Relaxed structures from a DFT study of these cases:
- W in place of one Ti atom 0.2 Å below the Si/Ti-terminated Ti5Si3(0001) surface
- W in place of one Ti atom 1.1 Å below the Si/Ti-terminated Ti5Si3(0001) surface
- W in place of one Ti atom 3.8 Å below the Si/Ti-terminated Ti5Si3(0001) surface
- W in place of one Ti atom 5.1 Å below the Si/Ti-terminated Ti5Si3(0001) surface

They can include metastable forms, forms that only their symmetry keeps from distorting, and reference structures, such as a clean host or a free molecule. Many lattices were held, and may come from another functional. Learned potentials proposed many of the starting structures, and made any amorphous part.

A slab (18 Si, 27 Ti and 1 W atoms), relaxed in rev-vdW-DF2 with the first 16 atoms held:
46
Lattice="7.4436 0 0 -3.7218 6.4463 0 0 0 26.3" pbc="T T F"
Si 2.915 0 5.5
Ti 5.585 0 5.5
Ti 0.929 1.609 5.5
Si -1.458 2.524 5.5
Si 2.264 3.922 5.5
Ti -2.793 4.837 5.5
Ti 3.722 2.149 6.776
Ti 0 4.298 6.776
Ti 1.858 0 8.052
Si 4.529 0 8.052
Ti -0.929 1.609 8.052
Si 1.458 2.524 8.052
Si -2.264 3.922 8.052
Ti 2.793 4.837 8.052
Ti 3.722 2.149 9.328
Ti 0 4.298 9.328
Si 2.919 0 10.591
Ti 5.599 0 10.617
Ti 0.919 1.599 10.591
Si 5.98 2.533 10.611
Si 2.258 3.913 10.611
Ti 4.641 4.848 10.591
Ti 3.717 2.136 11.876
Ti -0.005 4.311 11.876
Ti 1.835 0 13.126
Si 1.449 2.53 13.13
Si 5.171 3.918 13.129
Si 4.512 0 13.201
Ti 6.504 1.605 13.166
Ti 2.783 4.842 13.165
Ti 3.704 2.171 14.433
Ti -0.018 4.276 14.433
Si 2.957 0.001 15.65
Ti 5.642 0.001 15.742
Ti 0.906 1.6 15.673
Ti 4.628 4.848 15.673
Si 5.941 2.554 15.758
Si 2.219 3.893 15.758
Ti 3.668 2.112 17.157
Ti -0.054 4.335 17.157
W 1.485 0.001 17.761
Ti 6.479 1.559 18.133
Ti 2.757 4.888 18.133
Si 4.469 0.001 18.334
Si 1.401 2.496 18.268
Si 5.123 3.952 18.267

A slab (18 Si, 27 Ti and 1 W atoms), relaxed in rev-vdW-DF2 with the first 16 atoms held:
46
Lattice="7.4436 0 0 -3.7218 6.4463 0 0 0 26.3" pbc="T T F"
Si 2.915 0 5.5
Ti 5.585 0 5.5
Ti 0.929 1.609 5.5
Si -1.458 2.524 5.5
Si 2.264 3.922 5.5
Ti -2.793 4.837 5.5
Ti 3.722 2.149 6.776
Ti 0 4.298 6.776
Ti 1.858 0 8.052
Si 4.529 0 8.052
Ti -0.929 1.609 8.052
Si 1.458 2.524 8.052
Si -2.264 3.922 8.052
Ti 2.793 4.837 8.052
Ti 3.722 2.149 9.328
Ti 0 4.298 9.328
Si 2.924 0 10.606
Ti 0.92 1.596 10.599
Si -1.462 2.532 10.607
Si 2.26 3.914 10.606
Ti -2.8 4.851 10.599
Ti 1.879 6.445 10.599
Ti 3.722 2.149 11.878
Ti 0 4.298 11.873
Ti -0.925 1.606 13.169
Si 1.46 2.531 13.153
Si -2.26 3.916 13.153
Ti 2.794 4.843 13.168
Ti -1.869 6.444 13.168
Si 0.8 6.445 13.153
Ti 3.722 2.149 14.433
Ti 0 4.298 14.441
Ti 5.621 0.01 15.682
Ti 0.92 1.573 15.682
Si -1.475 2.563 15.694
Si 2.24 3.888 15.693
Ti 4.624 4.863 15.682
Si -0.766 6.442 15.693
Ti 3.721 2.149 17.139
W 0 4.298 17.106
Ti 1.886 0.002 18.045
Ti 6.498 1.633 18.046
Ti 2.779 4.811 18.046
Si 1.43 2.513 18.229
Si -2.261 3.951 18.228
Si 0.83 6.429 18.229

A slab (18 Si, 27 Ti and 1 W atoms), relaxed in rev-vdW-DF2 with the first 16 atoms held:
46
Lattice="7.4436 0 0 -3.7218 6.4463 0 0 0 26.3" pbc="T T F"
Si 2.915 0 5.5
Ti 5.585 0 5.5
Ti 0.929 1.609 5.5
Si -1.458 2.524 5.5
Si 2.264 3.922 5.5
Ti -2.793 4.837 5.5
Ti 3.722 2.149 6.776
Ti 0 4.298 6.776
Ti 1.858 0 8.052
Si 4.529 0 8.052
Ti -0.929 1.609 8.052
Si 1.458 2.524 8.052
Si -2.264 3.922 8.052
Ti 2.793 4.837 8.052
Ti 3.722 2.149 9.328
Ti 0 4.298 9.328
Si 2.939 0 10.636
Ti 5.597 0 10.568
Ti 0.923 1.578 10.607
Si -1.453 2.534 10.597
Si 2.269 3.912 10.597
Ti -2.799 4.869 10.607
Ti 3.737 2.154 11.865
Ti 0.015 4.292 11.865
Si 4.552 0 13.128
Ti -0.898 1.59 13.143
Si 1.478 2.525 13.127
Si -2.244 3.922 13.128
Ti 2.823 4.856 13.143
W 1.96 0 13.163
Ti 3.737 2.151 14.397
Ti 0.015 4.295 14.397
Si 2.956 0 15.631
Ti 0.908 1.557 15.623
Ti -2.814 4.889 15.623
Ti 5.603 0 15.689
Si -1.468 2.561 15.666
Si 2.254 3.885 15.667
Ti 3.719 2.133 17.1
Ti -0.004 4.313 17.1
Ti 1.869 0 18.013
Ti 6.491 1.636 18.052
Ti 2.769 4.809 18.052
Si 1.43 2.491 18.211
Si 5.152 3.955 18.212
Si 4.561 0 18.266
